Relaxed surfaces of Pt5Te6 (R-3m)

Miller indices refer to the conventional cell with roughly a = 4.0 Å, c = 56.4 Å. A slab's termination, or an adsorbate's site, needn't be the most stable one. Unless it was free, the lattice is the bulk crystal's, which may come from another functional.

A (0001) slab (Pt5Te6), relaxed in r2SCAN+rVV10:
11
Lattice="3.9798 0 0 -1.9899 3.4466 0 0 0 30.2807" pbc="T T F"
Te 0 0 7.186
Pt 1.99 1.149 8.412
Pt 0 2.298 9.878
Te 0 0 11.116
Te 1.99 1.149 13.746
Pt 0 2.298 15.14
Te 0 0 16.535
Te 1.99 1.149 19.165
Pt 0 2.298 20.403
Pt 0 0 21.869
Te 1.99 1.149 23.094
